Relaxed structures from a DFT study of interstitial H in amorphous In-Ga oxide (In:Ga = 1:2)

They can include metastable forms and reference structures, such as a clean host or a free molecule. Learned potentials proposed many of the starting structures, and made any amorphous part.

A periodic cell (Ga48HIn24O108, charge +1), relaxed in HSE06:
181
Lattice="13.0655 0 0 0 13.0655 0 0 0 13.0655" pbc="T T T"
Ga 11.712 9.784 0.03
O 4.311 7.696 0.119
O 7.379 8.942 0.273
O 7.499 4.105 0.504
Ga 1.88 10.03 0.455
Ga 7.54 2.27 0.612
O 12.217 8.083 0.551
O 3.908 2.591 0.776
O 1.275 0.784 0.898
O 9.333 1.972 0.927
O 11.698 5.302 1.058
O 2.946 5.665 1.101
Ga 0.569 5.181 1.232
O 6.631 6.577 1.341
O 11.315 11.043 1.319
Ga 12.832 12.346 1.348
In 3.363 0.47 1.428
O 7.889 12.159 1.407
O 1.921 8.547 1.538
O 11.752 2.517 1.781
Ga 3.23 3.961 1.776
Ga 3.351 7.379 1.803
O 1.348 11.291 1.784
O 1.401 3.702 1.898
Ga 7.542 5.162 2.016
Ga 9.539 11.326 2.046
Ga 7.289 8.514 2.095
O 5.655 9.486 2.076
O 6.624 1.761 2.192
Ga 12.849 8.031 2.3
Ga 10.386 1.52 2.431
O 4.979 12.402 2.387
O 8.947 9.678 2.522
In 0.57 1.988 2.628
O 0.622 6.426 2.615
Ga 6.741 12.992 2.642
Ga 10.92 5.689 2.736
O 9.203 5.169 2.797
O 12.73 0.07 3.012
O 11.114 7.518 2.997
O 10.051 12.831 2.966
Ga 4.848 10.68 3.162
O 2.6 1.057 3.29
O 4.216 6.988 3.292
O 4.157 3.674 3.382
Ga 1.59 10.469 3.416
Ga 5.87 2.898 3.488
O 7.949 7.572 3.525
O 0.14 9.321 3.542
O 6.873 4.402 3.583
Ga 9.634 8.396 3.846
O 11.837 4.775 4.036
O 3.271 10.214 3.99
O 10.092 2.094 4.192
O 7.598 12.719 4.215
O 12.812 2.124 4.614
In 0.552 5.856 4.609
In 8.29 5.665 4.722
Ga 13.06 0.211 4.828
O 1.7 4.188 4.803
O 5.613 10.944 4.795
O 5.487 1.701 4.857
O 0.897 11.434 4.918
In 9.541 0.258 4.963
Ga 3.95 7.04 5.04
O 10.283 9.742 5
In 3.438 0.829 5.125
Ga 11.143 3.392 5.05
Ga 3.481 4.081 5.082
In 12.184 10.288 5.1
O 9.708 7.077 5.335
O 2.121 7.161 5.32
Ga 7.168 11.498 5.585
O 9.545 4.28 5.801
O 11.671 12.481 5.843
O 4.428 5.391 5.931
O 1.377 0.657 6.046
O 4.915 8.249 6.015
O 7.55 9.649 6.079
O 7.028 6.356 6.237
In 4.288 10.208 6.203
O 3.228 2.644 6.289
In 0.954 2.804 6.257
O 12.613 6.502 6.301
O 8.981 11.901 6.329
Ga 6.482 1.625 6.423
O 8.388 1.561 6.542
O 3.701 12.347 6.518
Ga 6.665 8.116 6.579
Ga 10.777 6.78 6.725
O 12.029 3.408 6.753
O 6.8 3.579 6.822
O 13.039 9.504 6.832
In 1.695 11.67 6.91
O 6.579 12.721 6.912
In 9.374 9.904 6.951
Ga 8.636 3.363 7.054
In 1.454 7.967 7.06
Ga 5.902 5.173 7.153
O 2.563 9.797 7.381
O 1.4 4.572 7.652
O 10.458 8.294 7.778
Ga 11.664 12.426 7.762
O 5.34 1.488 7.866
Ga 12.827 5.4 7.97
Ga 5.002 12.619 8.023
Ga 3.837 2.453 8.106
O 10.972 5.617 8.147
O 5.127 10.71 8.093
In 8.486 13.041 8.079
O 10.92 10.795 8.167
O 10.608 0.728 8.283
Ga 11.959 9.211 8.284
O 3.054 7.227 8.37
O 6.919 8.296 8.398
O 0.385 12.338 8.397
O 0.446 2.132 8.591
In 11.411 2.671 8.638
O 4.177 4.208 8.559
O 2.999 0.973 8.747
O 9.435 3.296 8.726
Ga 2.726 5.428 8.665
O 0.279 7.126 8.661
H 0.828 2.998 8.814
O 6.354 5.679 8.883
O 8.29 11.125 8.935
Ga 1.364 0.692 9.329
In 3.198 9.05 9.545
In 6.537 10.07 9.544
O 7.697 1.121 9.631
Ga 7.507 7.074 9.639
O 12.429 4.324 9.702
O 12.739 9.359 9.91
O 5.307 12.675 9.898
Ga 10.8 5.583 10.027
O 9.057 6.205 10.06
O 2.422 10.936 10.115
Ga 8.759 2.476 10.256
In 5.627 4.397 10.314
O 2.093 5.152 10.348
Ga 0.304 7.667 10.433
In 9.703 10.641 10.397
Ga 6.149 1.067 10.64
O 8.183 8.959 10.553
In 0.368 11.212 10.6
O 11.406 11.884 10.57
O 4.942 2.455 10.748
O 4.878 9.474 10.695
O 7.533 3.63 10.932
O 0.883 0.147 10.958
O 11.85 6.821 11.053
O 1.98 7.986 11.094
O 10.233 1.813 11.162
Ga 0.741 4.102 11.174
In 4.028 11.699 11.275
O 1.98 2.576 11.443
O 6.884 6.656 11.453
Ga 10.698 0.078 11.72
O 10.411 4.646 11.73
O 4.627 5.238 11.927
In 8.432 5.268 11.933
O 9.128 12.146 11.86
Ga 3.646 2.176 12.039
In 2.762 6.26 12.044
O 10.287 9.47 12.038
O 6.162 11.307 12.047
O 12.717 2.873 12.061
Ga 8.719 8.426 12.239
Ga 0.631 1.353 12.336
O 3.778 0.364 12.434
O 6.944 1.041 12.393
O 0.815 5.466 12.514
O 0.325 10.419 12.554
Ga 7.511 12.317 12.679
Ga 5.684 6.466 12.849
Ga 11.274 6.591 12.809
O 12.02 0.297 12.996
In 10.923 3.045 12.972
O 9.451 6.893 12.962
In 5.378 9.579 12.961
O 3.513 10.616 13.031

A periodic cell (Ga48HIn24O108, charge -1), relaxed in r2SCAN:
181
Lattice="13.0655 0 0 0 13.0655 0 0 0 13.0655" pbc="T T T"
O 4.29 7.713 0.111
O 3.548 10.793 0.135
O 7.389 8.915 0.213
Ga 1.874 10.085 0.362
O 7.594 4.077 0.511
O 12.215 8.143 0.466
Ga 7.614 2.243 0.643
O 1.256 0.723 0.804
O 9.423 1.913 0.881
O 4.529 3.03 0.923
O 11.76 5.314 1.059
O 2.803 5.716 1.055
Ga 0.669 5.222 1.204
O 11.319 11.139 1.221
Ga 12.841 12.44 1.223
O 6.627 6.553 1.323
O 1.873 8.582 1.413
O 7.878 12.134 1.385
In 3.144 12.909 1.458
O 11.826 2.534 1.774
O 1.479 3.665 1.771
Ga 3.308 4.038 1.786
Ga 3.291 7.426 1.763
O 1.495 11.376 1.8
Ga 7.526 5.128 2.017
Ga 7.299 8.459 2.024
O 5.656 9.404 2.031
Ga 9.549 11.329 2.011
O 6.718 1.716 2.228
Ga 12.82 8.043 2.226
Ga 10.464 1.5 2.428
O 8.989 9.644 2.412
O 4.973 12.284 2.461
O 0.647 6.468 2.595
Ga 6.717 12.947 2.638
In 0.651 2.019 2.68
Ga 10.916 5.67 2.698
O 9.189 5.182 2.8
O 12.729 0.1 2.942
O 11.111 7.506 2.959
O 10.033 12.821 2.963
O 2.604 1.016 3.151
O 4.147 6.934 3.234
Ga 4.875 10.548 3.184
Ga 5.803 2.88 3.423
O 4.098 3.687 3.446
O 0.083 9.391 3.41
Ga 1.587 10.469 3.429
O 7.932 7.577 3.496
O 6.832 4.384 3.565
Ga 9.628 8.393 3.785
O 3.26 10.051 3.937
O 11.825 4.759 3.999
O 10.08 2.091 4.164
O 7.544 12.645 4.215
In 0.55 5.821 4.582
O 12.754 2.104 4.659
O 1.616 4.088 4.748
In 8.255 5.672 4.733
Ga 13.031 0.179 4.796
O 5.464 1.698 4.836
O 5.642 10.731 4.801
O 10.24 9.783 4.905
O 0.884 11.418 4.905
In 9.464 0.26 4.958
In 3.435 0.853 5.024
Ga 11.145 3.39 5.045
Ga 3.909 7.007 5.001
Ga 3.39 4.066 5.13
In 12.166 10.308 5.054
O 9.66 7.14 5.325
O 2.086 7.161 5.288
Ga 7.064 11.499 5.636
O 9.491 4.242 5.748
O 11.589 12.475 5.777
O 1.415 0.634 5.918
O 4.381 5.389 5.905
O 4.848 8.2 6.02
O 7.48 9.614 6.144
O 6.96 6.322 6.247
O 12.582 6.52 6.231
In 4.181 10.151 6.185
O 3.757 12.25 6.208
O 3.199 2.629 6.304
O 8.877 11.872 6.321
In 0.929 2.725 6.402
O 8.272 1.537 6.499
Ga 6.32 1.632 6.504
Ga 6.59 8.08 6.623
Ga 10.787 6.906 6.689
O 12.872 9.32 6.724
O 12.025 3.562 6.767
O 6.739 3.543 6.903
In 9.346 9.858 6.857
Ga 8.601 3.327 7.026
In 1.771 11.837 7.033
O 6.424 12.712 6.971
In 1.387 7.919 7.067
Ga 5.804 5.14 7.211
O 2.45 9.769 7.41
O 1.409 4.662 7.537
Ga 11.601 12.427 7.72
Ga 12.73 5.302 7.794
O 10.436 8.343 7.816
O 5.085 1.488 7.908
O 10.888 5.695 8.049
Ga 4.708 12.604 8.059
In 8.386 13.032 8.052
O 10.477 0.685 8.207
Ga 3.634 2.577 8.249
O 4.927 10.656 8.172
O 10.709 10.831 8.203
O 0.332 1.729 8.288
Ga 11.924 9.39 8.27
O 0.144 11.833 8.291
O 3.053 7.218 8.402
O 6.783 8.306 8.442
O 4.252 4.362 8.51
In 11.514 2.515 8.631
O 9.525 3.302 8.644
O 2.849 12.801 8.589
Ga 2.659 5.435 8.662
O 0.3 6.989 8.657
O 6.471 5.679 8.88
O 8.152 11.21 9.04
Ga 1.879 1.204 9.223
In 3.235 9.11 9.476
O 7.695 1.229 9.562
O 12.288 4.369 9.593
In 6.467 10.117 9.575
Ga 7.504 7.126 9.666
Ga 10.76 5.649 9.9
O 12.742 9.432 9.887
O 5.324 12.704 9.931
O 9.055 6.232 10.102
Ga 8.816 2.546 10.174
In 5.699 4.451 10.322
Ga 0.274 7.737 10.342
In 9.712 10.688 10.313
O 2.082 4.895 10.369
In 0.443 11.444 10.419
O 8.18 8.914 10.52
O 2.414 10.762 10.498
Ga 6.2 1.101 10.597
O 11.444 11.942 10.563
O 1.153 0.406 10.765
O 5.028 2.498 10.837
O 4.881 9.424 10.767
O 7.617 3.664 10.934
Ga 0.383 4.454 11.041
O 11.838 6.838 10.97
O 1.957 7.953 11.037
O 10.318 1.88 11.052
H 2.451 3.27 11.198
In 4.028 11.8 11.309
O 6.875 6.583 11.457
Ga 10.697 0.135 11.66
O 10.531 4.689 11.767
O 9.134 12.204 11.812
O 12.889 2.949 11.922
O 4.582 5.275 11.89
O 2.398 2.679 11.974
In 8.505 5.273 11.978
In 2.727 6.265 11.981
O 10.298 9.53 11.967
O 6.179 11.313 12.03
Ga 0.788 1.423 12.242
Ga 8.774 8.445 12.205
O 6.97 1.065 12.386
Ga 4.129 2.206 12.442
O 0.689 5.639 12.46
O 0.324 10.663 12.557
O 3.963 0.393 12.667
Ga 7.524 12.337 12.655
Ga 5.661 6.475 12.834
Ga 11.328 6.555 12.752
O 12.024 0.47 12.891
In 11.05 2.989 12.924
In 5.379 9.588 12.932
O 9.504 6.928 12.971
Ga 11.743 9.864 13.001

A periodic cell (Ga48HIn24O108, charge -1), relaxed in HSE06:
181
Lattice="13.0655 0 0 0 13.0655 0 0 0 13.0655" pbc="T T T"
O 4.306 7.727 0.117
O 3.544 10.77 0.125
O 7.388 8.909 0.211
Ga 1.87 10.083 0.365
O 7.608 4.078 0.509
O 12.207 8.151 0.472
Ga 7.61 2.246 0.651
O 1.249 0.722 0.798
O 9.415 1.927 0.905
O 4.49 3.03 0.894
O 11.759 5.334 1.064
O 2.817 5.716 1.053
Ga 0.656 5.218 1.216
O 11.316 11.144 1.214
Ga 12.838 12.439 1.224
O 6.627 6.55 1.32
O 1.869 8.575 1.405
O 7.882 12.15 1.398
In 3.139 12.915 1.465
O 11.824 2.515 1.756
O 1.475 3.675 1.799
Ga 3.303 4.037 1.789
Ga 3.294 7.427 1.754
O 1.504 11.38 1.796
Ga 7.532 5.133 2.01
Ga 7.308 8.475 2.026
O 5.679 9.43 2.038
Ga 9.552 11.34 2.014
O 6.701 1.723 2.23
Ga 12.836 8.047 2.222
Ga 10.46 1.507 2.435
O 8.994 9.658 2.415
O 4.971 12.286 2.468
O 0.644 6.466 2.603
Ga 6.711 12.954 2.643
In 0.647 2.007 2.663
Ga 10.919 5.683 2.702
O 9.19 5.208 2.8
O 12.741 0.094 2.942
O 11.122 7.515 2.954
O 10.035 12.827 2.971
O 2.605 1.013 3.154
O 4.126 6.968 3.244
Ga 4.883 10.554 3.199
Ga 5.809 2.889 3.439
O 4.107 3.7 3.444
O 0.099 9.397 3.405
Ga 1.595 10.482 3.429
O 7.945 7.59 3.49
O 6.849 4.385 3.559
Ga 9.64 8.395 3.773
O 3.265 10.069 3.934
O 11.827 4.767 3.995
O 10.098 2.081 4.178
O 7.537 12.653 4.221
O 12.777 2.106 4.642
In 0.553 5.828 4.588
In 8.261 5.682 4.729
Ga 13.032 0.182 4.796
O 5.457 1.71 4.844
O 1.623 4.116 4.776
O 5.65 10.725 4.816
O 10.273 9.778 4.892
O 0.886 11.417 4.905
In 9.453 0.261 4.955
In 3.426 0.853 5.028
Ga 11.148 3.4 5.037
Ga 3.909 7.017 5.011
Ga 3.397 4.071 5.13
In 12.195 10.294 5.056
O 9.672 7.134 5.314
O 2.088 7.156 5.318
Ga 7.061 11.509 5.648
O 9.482 4.24 5.741
O 11.597 12.469 5.775
O 1.413 0.631 5.916
O 4.391 5.392 5.903
O 4.852 8.212 6.023
O 6.966 6.328 6.242
O 12.581 6.508 6.228
O 7.489 9.623 6.179
In 4.192 10.163 6.202
O 3.75 12.253 6.201
O 3.193 2.63 6.291
O 8.88 11.878 6.321
In 0.932 2.726 6.391
O 8.272 1.536 6.501
Ga 6.319 1.631 6.506
Ga 6.592 8.084 6.624
O 12.026 3.558 6.747
Ga 10.793 6.898 6.682
O 12.887 9.316 6.727
In 9.376 9.863 6.813
O 6.743 3.543 6.906
Ga 8.601 3.323 7.02
In 1.775 11.839 7.036
O 6.433 12.729 6.973
In 1.408 7.932 7.083
Ga 5.816 5.141 7.206
O 2.469 9.773 7.428
O 1.405 4.653 7.556
Ga 11.597 12.416 7.711
Ga 12.74 5.311 7.798
O 10.446 8.351 7.78
O 5.075 1.49 7.899
O 10.903 5.699 8.054
Ga 4.706 12.616 8.07
In 8.388 13.034 8.055
O 10.483 0.677 8.211
Ga 3.624 2.577 8.241
O 4.962 10.687 8.151
O 10.7 10.824 8.194
O 0.325 1.736 8.267
Ga 11.923 9.392 8.262
O 0.14 11.821 8.283
O 3.042 7.219 8.433
O 6.769 8.282 8.447
O 4.242 4.358 8.515
In 11.515 2.519 8.583
O 9.529 3.282 8.637
O 2.842 12.803 8.578
Ga 2.652 5.429 8.677
O 0.309 6.991 8.65
O 6.463 5.666 8.884
O 8.137 11.246 9.083
Ga 1.86 1.197 9.213
In 3.217 9.094 9.517
In 6.473 10.097 9.536
O 7.69 1.229 9.562
O 12.28 4.353 9.595
Ga 7.505 7.108 9.665
Ga 10.765 5.632 9.905
O 12.746 9.418 9.874
O 5.298 12.723 9.949
O 9.061 6.222 10.092
Ga 8.814 2.542 10.172
In 5.689 4.437 10.316
Ga 0.273 7.727 10.336
In 9.695 10.687 10.323
O 2.066 4.885 10.379
In 0.436 11.432 10.411
O 8.183 8.918 10.506
O 2.41 10.764 10.498
Ga 6.203 1.1 10.607
O 11.433 11.918 10.566
O 1.111 0.399 10.743
O 4.885 9.464 10.752
O 5.036 2.498 10.854
O 7.615 3.673 10.914
Ga 0.366 4.44 11.05
O 11.858 6.806 10.978
O 1.952 7.925 11.043
O 10.281 1.859 11.086
H 2.426 3.269 11.185
In 4.039 11.78 11.318
O 6.903 6.602 11.464
Ga 10.692 0.116 11.658
O 10.518 4.668 11.771
O 9.137 12.185 11.838
O 2.378 2.64 11.927
O 12.875 2.938 11.935
O 4.595 5.32 11.857
In 8.507 5.266 11.966
In 2.72 6.241 11.986
O 10.293 9.522 11.962
O 6.162 11.331 12.076
Ga 0.76 1.399 12.231
Ga 8.762 8.439 12.191
O 6.982 1.067 12.39
Ga 4.098 2.186 12.428
O 0.701 5.611 12.474
O 0.322 10.646 12.553
O 3.938 0.377 12.674
Ga 7.524 12.341 12.669
Ga 5.672 6.495 12.825
Ga 11.324 6.567 12.759
O 12.027 0.447 12.879
In 11.032 2.968 12.914
O 9.503 6.924 12.944
In 5.384 9.599 12.947
Ga 11.734 9.867 12.997

A periodic cell (Ga48HIn24O108, charge -1), relaxed in r2SCAN:
181
Lattice="13.0655 0 0 0 13.0655 0 0 0 13.0655" pbc="T T T"
O 11.888 0.326 0.054
O 4.296 7.7 0.107
O 7.349 8.962 0.26
Ga 1.857 10.072 0.429
O 7.452 4.12 0.494
O 12.267 8.151 0.506
Ga 7.531 2.28 0.593
O 3.828 2.679 0.722
O 1.249 0.748 0.884
O 9.326 2.014 0.935
O 11.668 5.307 0.973
O 2.907 5.703 1.092
Ga 0.552 5.175 1.151
O 11.313 11.024 1.318
O 6.619 6.599 1.351
O 7.839 12.158 1.39
Ga 12.814 12.335 1.402
In 3.354 0.512 1.458
O 1.901 8.57 1.508
O 11.755 2.552 1.819
Ga 3.2 4.013 1.775
Ga 3.337 7.413 1.786
O 1.331 11.283 1.819
O 1.373 3.721 1.894
Ga 7.55 5.186 2.008
O 5.61 9.492 2.035
Ga 9.515 11.328 2.012
Ga 7.251 8.519 2.081
O 6.598 1.774 2.169
Ga 12.86 8.044 2.274
Ga 10.38 1.536 2.435
O 8.912 9.683 2.5
O 4.955 12.43 2.453
O 0.577 6.404 2.567
Ga 6.728 13.008 2.65
In 0.56 2.04 2.727
Ga 10.932 5.668 2.701
O 9.213 5.141 2.78
O 11.091 7.514 2.915
O 10.045 12.832 2.929
O 12.734 0.099 3.049
Ga 4.837 10.678 3.153
O 2.583 1.123 3.283
O 4.224 7.001 3.261
O 4.152 3.691 3.354
Ga 5.866 2.922 3.477
O 7.939 7.556 3.498
Ga 1.571 10.464 3.457
O 6.872 4.424 3.578
O 0.135 9.291 3.558
Ga 9.625 8.386 3.815
O 11.842 4.733 3.99
O 3.266 10.185 3.982
O 10.098 2.094 4.203
O 7.615 12.722 4.203
In 0.562 5.784 4.585
O 12.786 2.104 4.74
In 8.308 5.63 4.736
O 5.541 1.707 4.84
O 1.654 4.069 4.777
O 5.611 10.927 4.782
Ga 0.001 0.178 4.87
In 9.585 0.232 4.971
Ga 3.946 7.026 5.017
O 10.256 9.737 4.967
O 0.886 11.405 4.965
In 3.471 0.839 5.1
Ga 11.215 3.365 5.092
Ga 3.434 4.091 5.056
In 12.175 10.261 5.132
O 2.114 7.123 5.275
O 9.728 7.065 5.3
Ga 7.166 11.491 5.565
O 9.602 4.278 5.809
O 11.625 12.46 5.827
O 4.45 5.38 5.875
O 1.438 0.621 5.998
O 4.904 8.235 5.996
O 7.532 9.619 6
O 3.307 2.65 6.239
O 7.032 6.348 6.239
In 4.246 10.193 6.181
O 12.604 6.461 6.266
O 8.964 11.861 6.319
Ga 6.548 1.65 6.411
O 8.445 1.556 6.545
In 0.997 2.712 6.511
O 3.768 12.352 6.475
Ga 6.649 8.108 6.57
Ga 10.785 6.766 6.716
O 12.069 3.503 6.834
O 6.89 3.603 6.828
O 12.911 9.327 6.818
In 9.325 9.847 6.941
O 6.585 12.722 6.888
In 1.4 7.907 7.04
In 1.77 11.791 7.041
Ga 8.74 3.352 7.1
Ga 5.9 5.157 7.165
O 2.503 9.783 7.302
O 1.47 4.66 7.525
O 10.383 8.241 7.801
Ga 11.645 12.348 7.761
O 5.451 1.532 7.891
Ga 12.8 5.264 7.906
Ga 3.919 2.482 8.037
Ga 5.014 12.646 8.002
O 10.962 5.622 8.147
O 5.069 10.715 8.098
In 8.497 13.019 8.086
O 10.813 10.741 8.206
O 10.582 0.635 8.3
O 3.09 7.212 8.309
Ga 11.89 9.183 8.319
O 6.943 8.354 8.371
O 0.259 12.004 8.37
O 2.983 1.01 8.485
O 0.496 1.961 8.519
O 4.265 4.251 8.465
Ga 2.737 5.425 8.617
In 11.596 2.493 8.749
O 9.594 3.26 8.743
O 0.299 7.01 8.668
O 6.375 5.727 8.89
O 8.225 11.121 8.95
In 3.201 8.982 9.511
O 7.776 1.147 9.64
Ga 7.527 7.133 9.628
In 6.471 10.127 9.591
Ga 1.656 1.152 9.744
O 12.456 4.314 9.714
O 12.679 9.308 9.943
O 5.374 12.679 9.865
Ga 10.784 5.515 10.002
O 9.053 6.216 10.057
O 2.4 10.802 10.071
Ga 8.861 2.504 10.273
In 5.628 4.402 10.285
O 2.219 5.063 10.323
Ga 0.273 7.618 10.41
In 9.655 10.568 10.387
In 0.378 11.28 10.447
H 2.721 0.09 10.625
Ga 6.199 1.102 10.593
O 8.162 8.925 10.552
O 4.928 2.449 10.696
O 4.895 9.301 10.691
O 11.363 11.716 10.702
O 0.377 0.321 10.833
O 7.524 3.592 10.896
Ga 0.766 4.08 11.066
O 11.813 6.764 11.062
O 1.954 7.943 11.076
O 10.326 1.753 11.156
O 2.022 2.456 11.192
In 3.898 11.849 11.22
O 6.911 6.699 11.476
O 10.296 4.446 11.57
Ga 10.683 0.009 11.726
O 4.66 5.229 11.937
In 8.411 5.242 11.904
O 6.158 11.28 11.933
O 9.094 12.1 11.88
Ga 3.659 2.139 12.022
In 2.784 6.254 12.013
O 10.257 9.392 12.061
O 12.841 2.954 12.209
Ga 8.67 8.37 12.246
O 6.969 1.054 12.365
Ga 0.418 1.259 12.398
O 0.845 5.451 12.438
O 0.337 10.535 12.508
O 4.048 0.415 12.597
Ga 7.461 12.307 12.651
Ga 5.69 6.484 12.845
Ga 11.275 6.718 12.826
In 5.329 9.591 12.879
In 10.947 3.061 12.977
O 9.438 6.843 12.98
Ga 11.728 9.858 12.998
O 3.483 10.671 12.978

A periodic cell (Ga48HIn24O108, charge -1), relaxed in HSE06:
181
Lattice="13.0655 0 0 0 13.0655 0 0 0 13.0655" pbc="T T T"
O 11.903 0.297 0.034
O 4.308 7.713 0.111
O 7.341 8.939 0.251
Ga 1.843 10.062 0.408
O 7.48 4.116 0.493
O 12.25 8.147 0.518
Ga 7.538 2.278 0.601
O 3.804 2.688 0.716
O 1.257 0.763 0.889
O 9.327 2.014 0.954
O 11.671 5.32 0.993
O 2.938 5.702 1.098
Ga 0.532 5.16 1.182
O 6.616 6.59 1.347
O 11.299 11.025 1.308
O 7.844 12.172 1.396
Ga 12.793 12.326 1.405
In 3.365 0.544 1.469
O 1.897 8.564 1.49
O 11.757 2.532 1.799
Ga 3.197 4.014 1.786
Ga 3.342 7.42 1.777
O 1.296 11.268 1.791
O 1.374 3.729 1.935
Ga 7.551 5.185 2.002
O 5.632 9.524 2.035
Ga 9.511 11.335 2.013
Ga 7.255 8.532 2.077
O 6.597 1.782 2.174
Ga 12.872 8.041 2.273
Ga 10.384 1.536 2.443
O 8.915 9.689 2.491
O 4.962 12.442 2.456
O 0.586 6.405 2.583
In 0.56 2.024 2.705
Ga 10.93 5.679 2.711
Ga 6.73 13.017 2.653
O 9.209 5.17 2.785
O 11.101 7.518 2.922
O 10.043 12.833 2.937
O 12.734 0.098 3.041
Ga 4.843 10.694 3.158
O 2.595 1.119 3.291
O 4.2 7.046 3.275
O 4.155 3.702 3.363
Ga 1.569 10.482 3.438
Ga 5.869 2.931 3.485
O 7.945 7.572 3.492
O 0.149 9.294 3.549
O 6.884 4.422 3.572
Ga 9.632 8.387 3.797
O 11.844 4.741 3.989
O 3.262 10.225 3.958
O 10.116 2.081 4.212
O 7.611 12.718 4.206
In 0.564 5.792 4.597
O 12.805 2.11 4.718
In 8.312 5.645 4.731
O 5.54 1.718 4.845
O 1.659 4.096 4.814
O 5.609 10.92 4.795
Ga 13.056 0.189 4.864
O 10.282 9.743 4.937
O 0.873 11.415 4.946
In 9.575 0.229 4.97
Ga 3.945 7.037 5.029
In 3.467 0.85 5.112
Ga 11.218 3.371 5.079
Ga 3.437 4.099 5.066
In 12.198 10.249 5.123
O 2.118 7.113 5.317
O 9.731 7.071 5.298
Ga 7.159 11.498 5.575
O 9.591 4.276 5.798
O 11.625 12.468 5.824
O 4.457 5.386 5.88
O 1.433 0.624 5.989
O 4.905 8.247 6.005
O 7.537 9.628 6.029
O 3.304 2.655 6.237
O 7.032 6.355 6.228
In 4.253 10.205 6.196
O 12.599 6.444 6.267
O 8.96 11.865 6.318
Ga 6.544 1.652 6.414
O 8.439 1.556 6.542
In 0.993 2.714 6.503
O 3.764 12.372 6.486
Ga 6.649 8.112 6.574
Ga 10.791 6.762 6.712
O 12.066 3.497 6.81
O 6.889 3.602 6.832
O 12.908 9.306 6.804
In 9.362 9.847 6.88
O 6.594 12.736 6.891
In 1.76 11.795 7.01
Ga 8.735 3.348 7.087
In 1.429 7.939 7.059
Ga 5.915 5.162 7.16
O 2.497 9.813 7.254
O 1.467 4.641 7.556
O 10.39 8.25 7.772
Ga 11.645 12.352 7.756
O 5.434 1.534 7.88
Ga 12.811 5.28 7.907
Ga 3.914 2.498 8.035
Ga 5.025 12.652 8.005
O 5.101 10.733 8.082
In 8.499 13.017 8.087
O 10.977 5.629 8.154
O 10.804 10.744 8.174
O 10.579 0.636 8.295
Ga 11.883 9.2 8.301
O 3.083 7.226 8.358
O 6.932 8.325 8.378
O 0.259 11.979 8.35
O 2.966 1.053 8.503
O 0.462 1.942 8.496
O 4.253 4.259 8.485
Ga 2.724 5.427 8.641
In 11.583 2.51 8.695
O 9.589 3.247 8.732
O 0.332 7.004 8.663
O 6.387 5.707 8.888
O 8.21 11.154 8.994
O 7.76 1.149 9.628
Ga 7.536 7.113 9.63
In 3.198 8.932 9.617
In 6.478 10.097 9.556
Ga 1.631 1.166 9.732
O 12.447 4.301 9.712
O 12.685 9.297 9.915
O 5.353 12.694 9.872
Ga 10.796 5.505 10.01
O 9.066 6.203 10.057
O 2.397 10.753 10.098
Ga 8.85 2.493 10.26
In 5.635 4.4 10.288
O 2.197 5.055 10.341
Ga 0.269 7.614 10.399
In 9.635 10.577 10.4
In 0.376 11.266 10.432
O 8.169 8.92 10.541
H 2.724 0.071 10.617
Ga 6.194 1.099 10.599
O 4.94 2.458 10.725
O 4.928 9.293 10.693
O 11.35 11.72 10.667
O 0.402 0.293 10.833
O 7.534 3.602 10.886
Ga 0.746 4.065 11.075
O 11.833 6.748 11.07
O 1.938 7.899 11.111
O 10.282 1.738 11.185
O 2.011 2.443 11.191
In 3.887 11.857 11.225
O 6.932 6.689 11.475
O 10.311 4.453 11.598
Ga 10.681 13.061 11.718
In 8.424 5.235 11.9
O 4.669 5.264 11.912
O 9.098 12.088 11.903
Ga 3.648 2.128 12.018
In 2.772 6.213 12.036
O 6.138 11.302 11.969
O 10.252 9.396 12.054
O 12.822 2.917 12.188
Ga 8.668 8.366 12.235
O 6.981 1.058 12.366
Ga 0.427 1.236 12.394
O 0.854 5.4 12.473
O 0.323 10.499 12.48
O 4.032 0.417 12.613
Ga 7.461 12.312 12.659
Ga 5.699 6.508 12.835
Ga 11.276 6.707 12.829
In 5.331 9.607 12.887
In 10.937 3.022 12.96
O 9.443 6.843 12.96
Ga 11.719 9.847 13.002
O 3.469 10.65 12.951
